Relaxed surfaces of Ba3Bi2O (Cmcm)

Miller indices refer to the conventional cell with roughly a = 4.2 Å, b = 27.5 Å, c = 7.8 Å. A slab's termination, or an adsorbate's site, needn't be the most stable one. Unless it was free, the lattice is the bulk crystal's, which may come from another functional.

A (150) slab (18 Ba, 12 Bi and 6 O atoms), relaxed in RPBE with the first 12 atoms held:
36
Lattice="7.9214 0 0 0 17.3165 0 0 0 24.0251" pbc="T T F"
O 5.941 0.527 11.23
Bi 5.941 11.519 11.685
Ba 3.967 8.331 11.893
Ba 7.915 8.331 11.893
Ba 5.941 15.331 11.948
Bi 5.941 4.978 11.976
Bi 1.98 5.075 12.049
Ba 0.006 1.722 12.132
Ba 3.954 1.722 12.132
Ba 1.98 12.038 12.077
Bi 1.98 15.85 12.34
O 1.98 9.526 12.795
O 5.941 2.887 8.297
Ba 0.004 10.671 8.616
Ba 3.957 10.671 8.616
Ba 5.941 0.463 8.672
Ba 3.973 4.15 8.709
Ba 7.909 4.15 8.709
Bi 5.941 13.622 8.717
Bi 1.98 7.371 8.912
Ba 1.98 14.503 8.891
Bi 5.941 7.216 8.968
Bi 1.98 0.819 9.103
O 1.98 11.929 9.327
O 5.941 15.441 14.698
Bi 5.941 9.233 14.922
Bi 5.941 2.682 15.113
Bi 1.98 2.837 15.057
Ba 5.941 12.867 15.134
Ba 0.012 5.903 15.316
Ba 3.949 5.903 15.316
Bi 1.98 13.747 15.308
Ba 1.98 9.59 15.353
Ba 3.965 16.698 15.409
Ba 7.917 16.698 15.409
O 1.98 7.166 15.728

A (150) slab with H added as an adsorbate (18 Ba, 12 Bi, 1 H and 6 O atoms), relaxed in RPBE with the first 23 atoms held:
37
Lattice="7.9214 0 0 0 17.3165 0 0 0 24.0251" pbc="T T F"
O 5.941 2.887 7.047
Ba 5.941 0.463 7.422
Ba 0.004 10.671 7.366
Ba 3.957 10.671 7.366
Ba 3.973 4.15 7.459
Ba 7.909 4.15 7.459
Bi 5.941 13.622 7.467
Ba 1.98 14.503 7.641
Bi 5.941 7.216 7.718
Bi 1.98 7.371 7.662
Bi 1.98 0.819 7.853
O 1.98 11.929 8.077
O 5.941 0.527 9.98
Bi 5.941 11.519 10.435
Ba 3.967 8.331 10.643
Ba 7.915 8.331 10.643
Bi 5.941 4.978 10.726
Ba 5.941 15.331 10.698
Bi 1.98 5.075 10.799
Ba 1.98 12.038 10.827
Ba 0.006 1.722 10.882
Ba 3.954 1.722 10.882
Bi 1.98 15.85 11.09
O 1.988 9.619 11.537
O 5.954 15.506 13.196
Bi 5.907 9.345 13.634
Bi 1.584 3.068 13.825
Bi 6.295 2.921 13.852
Bi 2.027 13.796 13.973
Ba 3.861 5.981 14.05
Ba 2.081 9.773 14.083
Ba 5.964 13.1 14.143
Ba 7.838 6.266 14.305
Ba 4.124 16.57 14.401
Ba 7.827 16.578 14.389
O 1.996 7.339 14.54
H 5.962 15.449 15.929

A (150) slab with H added as an adsorbate (18 Ba, 12 Bi, 1 H and 6 O atoms), relaxed in RPBE with the first 23 atoms held:
37
Lattice="7.9214 0 0 0 17.3165 0 0 0 24.0251" pbc="T T F"
O 5.941 2.887 7.047
Ba 5.941 0.463 7.422
Ba 0.004 10.671 7.366
Ba 3.957 10.671 7.366
Ba 3.973 4.15 7.459
Ba 7.909 4.15 7.459
Bi 5.941 13.622 7.467
Ba 1.98 14.503 7.641
Bi 5.941 7.216 7.718
Bi 1.98 7.371 7.662
Bi 1.98 0.819 7.853
O 1.98 11.929 8.077
O 5.941 0.527 9.98
Bi 5.941 11.519 10.435
Ba 3.967 8.331 10.643
Ba 7.915 8.331 10.643
Bi 5.941 4.978 10.726
Ba 5.941 15.331 10.698
Bi 1.98 5.075 10.799
Ba 1.98 12.038 10.827
Ba 0.006 1.722 10.882
Ba 3.954 1.722 10.882
Bi 1.98 15.85 11.09
O 1.976 9.606 11.626
O 5.961 15.244 13.442
Bi 5.942 8.963 13.728
Ba 0.059 5.302 13.93
Ba 4.037 5.558 13.913
Ba 5.988 12.708 13.875
Ba 1.944 9.57 14.087
Bi 1.924 13.508 14.135
Bi 5.747 2.346 14.171
Bi 2.233 2.396 14.239
Ba 7.915 16.543 14.222
Ba 3.944 16.42 14.252
O 1.965 6.904 14.914
H 1.961 6.888 15.887

A (150) slab (18 Ba, 12 Bi and 6 O atoms), relaxed in RPBE with the first 23 atoms held:
36
Lattice="7.9214 0 0 0 17.3165 0 0 0 24.0251" pbc="T T F"
O 5.941 2.887 7.047
Ba 5.941 0.463 7.422
Ba 0.004 10.671 7.366
Ba 3.957 10.671 7.366
Ba 3.973 4.15 7.459
Ba 7.909 4.15 7.459
Bi 5.941 13.622 7.467
Ba 1.98 14.503 7.641
Bi 5.941 7.216 7.718
Bi 1.98 7.371 7.662
Bi 1.98 0.819 7.853
O 1.98 11.929 8.077
O 5.941 0.527 9.98
Bi 5.941 11.519 10.435
Ba 3.967 8.331 10.643
Ba 7.915 8.331 10.643
Bi 5.941 4.978 10.726
Ba 5.941 15.331 10.698
Bi 1.98 5.075 10.799
Ba 1.98 12.038 10.827
Ba 0.006 1.722 10.882
Ba 3.954 1.722 10.882
Bi 1.98 15.85 11.09
O 1.981 9.621 11.531
O 5.973 15.324 13.446
Bi 5.968 9.13 13.682
Ba 6.017 12.767 13.876
Ba 0.131 5.679 14.031
Bi 5.596 2.489 14.119
Ba 4.029 5.904 14.079
Ba 1.936 9.525 14.098
Bi 1.907 13.628 14.084
Bi 2.411 2.594 14.175
Ba 3.945 16.482 14.237
Ba 7.913 16.609 14.189
O 1.986 7.078 14.436

A (150) slab with OH added as an adsorbate (18 Ba, 12 Bi, 1 H and 7 O atoms), relaxed in RPBE with the first 23 atoms held:
38
Lattice="7.9214 0 0 0 17.3165 0 0 0 24.0251" pbc="T T F"
O 5.941 2.887 7.047
Ba 5.941 0.463 7.422
Ba 0.004 10.671 7.366
Ba 3.957 10.671 7.366
Ba 3.973 4.15 7.459
Ba 7.909 4.15 7.459
Bi 5.941 13.622 7.467
Ba 1.98 14.503 7.641
Bi 5.941 7.216 7.718
Bi 1.98 7.371 7.662
Bi 1.98 0.819 7.853
O 1.98 11.929 8.077
O 5.941 0.527 9.98
Bi 5.941 11.519 10.435
Ba 3.967 8.331 10.643
Ba 7.915 8.331 10.643
Bi 5.941 4.978 10.726
Ba 5.941 15.331 10.698
Bi 1.98 5.075 10.799
Ba 1.98 12.038 10.827
Ba 0.006 1.722 10.882
Ba 3.954 1.722 10.882
Bi 1.98 15.85 11.09
O 1.987 9.617 11.536
O 5.942 15.509 13.184
Bi 5.908 9.317 13.655
Bi 1.597 3.043 13.833
Bi 6.3 2.902 13.865
Bi 2.003 13.774 13.982
Ba 3.873 5.974 14.053
Ba 2.077 9.759 14.08
Ba 5.963 13.12 14.179
Ba 7.849 6.239 14.262
Ba 4.103 16.548 14.404
Ba 7.818 16.566 14.387
O 2.002 7.325 14.531
O 5.949 15.361 15.954
H 5.947 15.287 16.921

A (150) slab with OH added as an adsorbate (18 Ba, 12 Bi, 1 H and 7 O atoms), relaxed in RPBE with the first 23 atoms held:
38
Lattice="7.9214 0 0 0 17.3165 0 0 0 24.0251" pbc="T T F"
O 5.941 2.887 7.047
Ba 5.941 0.463 7.422
Ba 0.004 10.671 7.366
Ba 3.957 10.671 7.366
Ba 3.973 4.15 7.459
Ba 7.909 4.15 7.459
Bi 5.941 13.622 7.467
Ba 1.98 14.503 7.641
Bi 5.941 7.216 7.718
Bi 1.98 7.371 7.662
Bi 1.98 0.819 7.853
O 1.98 11.929 8.077
O 5.941 0.527 9.98
Bi 5.941 11.519 10.435
Ba 3.967 8.331 10.643
Ba 7.915 8.331 10.643
Bi 5.941 4.978 10.726
Ba 5.941 15.331 10.698
Bi 1.98 5.075 10.799
Ba 1.98 12.038 10.827
Ba 0.006 1.722 10.882
Ba 3.954 1.722 10.882
Bi 1.98 15.85 11.09
O 1.987 9.621 11.536
O 5.933 15.409 13.268
Bi 5.897 9.286 13.645
Bi 6.271 2.986 13.762
Bi 1.569 3.083 13.815
Ba 5.973 12.961 13.937
Ba 3.857 5.987 14.042
Bi 1.977 13.759 13.993
Ba 2.077 9.773 14.087
Ba 7.838 6.267 14.33
Ba 4.077 16.577 14.414
Ba 7.795 16.615 14.425
O 1.995 7.345 14.553
O 5.924 16.319 16.161
H 5.922 16.512 17.11

A (150) slab (18 Ba, 12 Bi and 6 O atoms), relaxed in RPBE with the first 23 atoms held:
36
Lattice="7.9214 0 0 0 17.3165 0 0 0 24.0251" pbc="T T F"
O 5.941 2.887 7.047
Ba 5.941 0.463 7.422
Ba 0.004 10.671 7.366
Ba 3.957 10.671 7.366
Ba 3.973 4.15 7.459
Ba 7.909 4.15 7.459
Bi 5.941 13.622 7.467
Ba 1.98 14.503 7.641
Bi 5.941 7.216 7.718
Bi 1.98 7.371 7.662
Bi 1.98 0.819 7.853
O 1.98 11.929 8.077
O 5.941 0.527 9.98
Bi 5.941 11.519 10.435
Ba 3.967 8.331 10.643
Ba 7.915 8.331 10.643
Bi 5.941 4.978 10.726
Ba 5.941 15.331 10.698
Bi 1.98 5.075 10.799
Ba 1.98 12.038 10.827
Ba 0.006 1.722 10.882
Ba 3.954 1.722 10.882
Bi 1.98 15.85 11.09
O 1.979 9.635 11.527
O 5.942 15.424 13.455
Bi 5.942 9.216 13.672
Bi 5.937 2.658 13.902
Bi 1.993 2.803 13.868
Ba 5.967 12.852 13.883
Ba 0.027 5.897 14.061
Ba 3.964 5.91 14.077
Ba 1.984 9.603 14.098
Bi 1.977 13.734 14.081
Ba 0 16.683 14.166
Ba 3.966 16.672 14.175
O 1.99 7.173 14.458

A (150) slab with N added as an adsorbate (18 Ba, 12 Bi, 1 N and 6 O atoms), relaxed in RPBE with the first 23 atoms held:
37
Lattice="7.9214 0 0 0 17.3165 0 0 0 24.0251" pbc="T T F"
O 5.941 2.887 7.047
Ba 5.941 0.463 7.422
Ba 0.004 10.671 7.366
Ba 3.957 10.671 7.366
Ba 3.973 4.15 7.459
Ba 7.909 4.15 7.459
Bi 5.941 13.622 7.467
Ba 1.98 14.503 7.641
Bi 5.941 7.216 7.718
Bi 1.98 7.371 7.662
Bi 1.98 0.819 7.853
O 1.98 11.929 8.077
O 5.941 0.527 9.98
Bi 5.941 11.519 10.435
Ba 3.967 8.331 10.643
Ba 7.915 8.331 10.643
Bi 5.941 4.978 10.726
Ba 5.941 15.331 10.698
Bi 1.98 5.075 10.799
Ba 1.98 12.038 10.827
Ba 0.006 1.722 10.882
Ba 3.954 1.722 10.882
Bi 1.98 15.85 11.09
O 1.973 9.636 11.534
O 5.863 15.359 13.405
N 0.107 1.789 13.552
Bi 5.918 9.169 13.679
Bi 2.013 2.909 13.755
Ba 5.896 12.824 13.874
Bi 5.971 2.609 13.995
Ba 7.908 5.92 14.067
Ba 3.921 6.001 14.074
Ba 1.93 9.654 14.094
Bi 1.974 13.675 14.094
Ba 3.925 16.599 14.123
Ba 7.863 16.645 14.231
O 1.942 7.216 14.453

A (150) slab with N added as an adsorbate (18 Ba, 12 Bi, 1 N and 6 O atoms), relaxed in RPBE with the first 23 atoms held:
37
Lattice="7.9214 0 0 0 17.3165 0 0 0 24.0251" pbc="T T F"
O 5.941 2.887 7.047
Ba 5.941 0.463 7.422
Ba 0.004 10.671 7.366
Ba 3.957 10.671 7.366
Ba 3.973 4.15 7.459
Ba 7.909 4.15 7.459
Bi 5.941 13.622 7.467
Ba 1.98 14.503 7.641
Bi 5.941 7.216 7.718
Bi 1.98 7.371 7.662
Bi 1.98 0.819 7.853
O 1.98 11.929 8.077
O 5.941 0.527 9.98
Bi 5.941 11.519 10.435
Ba 3.967 8.331 10.643
Ba 7.915 8.331 10.643
Bi 5.941 4.978 10.726
Ba 5.941 15.331 10.698
Bi 1.98 5.075 10.799
Ba 1.98 12.038 10.827
Ba 0.006 1.722 10.882
Ba 3.954 1.722 10.882
Bi 1.98 15.85 11.09
O 1.973 9.65 11.555
O 5.938 15.297 13.457
Bi 5.971 9.253 13.649
Bi 2.3 3.076 13.737
Bi 5.611 2.935 13.813
Ba 5.931 12.915 13.906
Bi 1.95 13.741 13.931
Ba 0.054 5.941 14.049
Ba 1.876 9.691 14.106
Ba 4.012 6.197 14.233
Ba 0.005 16.696 14.273
Ba 3.91 16.658 14.28
O 1.939 7.305 14.533
N 1.922 15.485 15.209

A (150) slab with N added as an adsorbate (18 Ba, 12 Bi, 1 N and 6 O atoms), relaxed in RPBE with the first 23 atoms held:
37
Lattice="7.9214 0 0 0 17.3165 0 0 0 24.0251" pbc="T T F"
O 5.941 2.887 7.047
Ba 5.941 0.463 7.422
Ba 0.004 10.671 7.366
Ba 3.957 10.671 7.366
Ba 3.973 4.15 7.459
Ba 7.909 4.15 7.459
Bi 5.941 13.622 7.467
Ba 1.98 14.503 7.641
Bi 5.941 7.216 7.718
Bi 1.98 7.371 7.662
Bi 1.98 0.819 7.853
O 1.98 11.929 8.077
O 5.941 0.527 9.98
Bi 5.941 11.519 10.435
Ba 3.967 8.331 10.643
Ba 7.915 8.331 10.643
Bi 5.941 4.978 10.726
Ba 5.941 15.331 10.698
Bi 1.98 5.075 10.799
Ba 1.98 12.038 10.827
Ba 0.006 1.722 10.882
Ba 3.954 1.722 10.882
Bi 1.98 15.85 11.09
O 1.984 9.632 11.534
N 5.851 1.015 13.251
O 5.923 15.215 13.43
Bi 5.889 9.199 13.67
Bi 6.279 3.013 13.829
Bi 1.637 3.068 13.802
Ba 5.985 12.827 13.938
Ba 3.854 6.009 14.043
Bi 1.936 13.721 14.049
Ba 2.061 9.788 14.08
Ba 4.038 16.671 14.085
Ba 7.797 16.732 14.06
Ba 7.874 6.234 14.227
O 1.985 7.341 14.519
